Relaxed structures: In0.125Ga0.875As0.1875Sb0.8125/In0.5625Al0.4375As0.5625Sb0.4375 on GaSb(001)

Each layer is strained to the substrate's lattice, and an alloy is one quasirandom cell.

A superlattice of the two layers (Al12As17Ga20In16Sb31), relaxed in r2SCAN:
96
Lattice="8.6394 0 0 0 8.6394 0 0 0 36.3857" pbc="T T T"
In 0.003 0.125 0.653
Ga 0.01 4.172 0.662
Ga 4.328 4.25 0.834
Ga 4.331 0.069 0.885
Sb 2.107 4.189 2.263
Sb 6.548 4.275 2.309
Sb 6.479 0.023 2.407
Sb 2.177 0.12 2.359
Ga 2.052 2.18 3.949
Ga 6.582 2.174 3.924
In 2.05 6.452 3.88
Ga 6.585 6.451 3.874
Sb 4.322 2.174 5.342
As 8.63 2.163 5.357
Sb 4.406 6.469 5.402
As 8.541 6.474 5.398
Ga 8.615 0.005 6.723
Ga 8.614 4.313 6.718
Ga 4.332 0.033 6.879
Ga 4.33 4.292 6.873
Sb 2.115 0.013 8.326
Sb 6.518 0.028 8.349
Sb 2.125 4.311 8.294
Sb 6.505 4.296 8.317
Ga 2.161 6.462 9.816
Ga 6.478 6.462 9.805
Ga 2.067 2.185 9.882
Ga 6.577 2.185 9.881
Sb 4.345 2.168 11.348
As 8.624 2.251 11.271
Sb 8.631 6.387 11.29
Sb 4.329 6.466 11.367
In 8.611 0.097 12.779
Ga 8.615 4.213 12.782
Ga 4.359 0.01 12.881
Ga 4.355 4.3 12.923
Sb 2.112 4.226 14.323
Sb 2.221 0.084 14.374
Sb 6.539 4.306 14.458
Sb 6.433 8.626 14.504
Ga 2.086 2.163 15.938
Ga 6.556 2.146 16.003
In 2.086 6.468 15.97
Ga 6.561 6.47 16.051
As 0.031 2.068 17.34
Sb 4.287 2.179 17.425
As 8.582 6.574 17.492
Sb 4.372 6.458 17.596
Al 0.078 0.047 18.814
In 0.032 4.276 18.854
Al 4.211 0.067 19.016
Al 4.22 4.248 19.054
As 2.089 0.116 20.318
Sb 6.523 0.134 20.361
As 2.18 4.2 20.408
Sb 6.415 4.215 20.517
Al 2.073 2.151 21.826
In 2.155 6.487 21.762
In 6.449 6.544 22.019
Al 6.592 2.122 22.094
As 0.083 2.183 23.338
Sb 4.261 2.083 23.421
Sb 0.071 6.452 23.574
Sb 4.21 6.559 23.644
In 0.14 0.163 25.025
Al 4.152 0.078 25.135
In 0.048 4.151 25.13
In 4.29 4.248 25.209
Sb 6.41 0.039 26.515
As 2.223 0.161 26.643
As 2.138 4.178 26.746
As 6.518 4.268 26.663
In 2.118 6.517 28.032
Al 2.17 2.14 28.141
In 6.565 6.437 28.17
In 6.46 2.189 28.264
As 0.149 2.062 29.564
As 4.159 2.156 29.636
As 0.078 6.588 29.686
Sb 4.277 6.475 29.791
Al 0.14 0.053 31.021
In 0.134 4.285 31.034
Al 4.186 0.172 31.123
Al 4.159 4.142 31.099
As 2.134 0.138 32.535
Sb 6.512 0.147 32.466
Sb 6.392 4.189 32.509
As 2.245 4.19 32.617
In 2.221 6.496 33.948
Al 2.098 2.158 34.041
In 6.409 6.496 34.039
Al 6.588 2.166 34.17
As 0.041 2.249 35.468
Sb 4.326 2.136 35.612
Sb 0.02 6.377 35.613
Sb 4.29 6.501 35.823
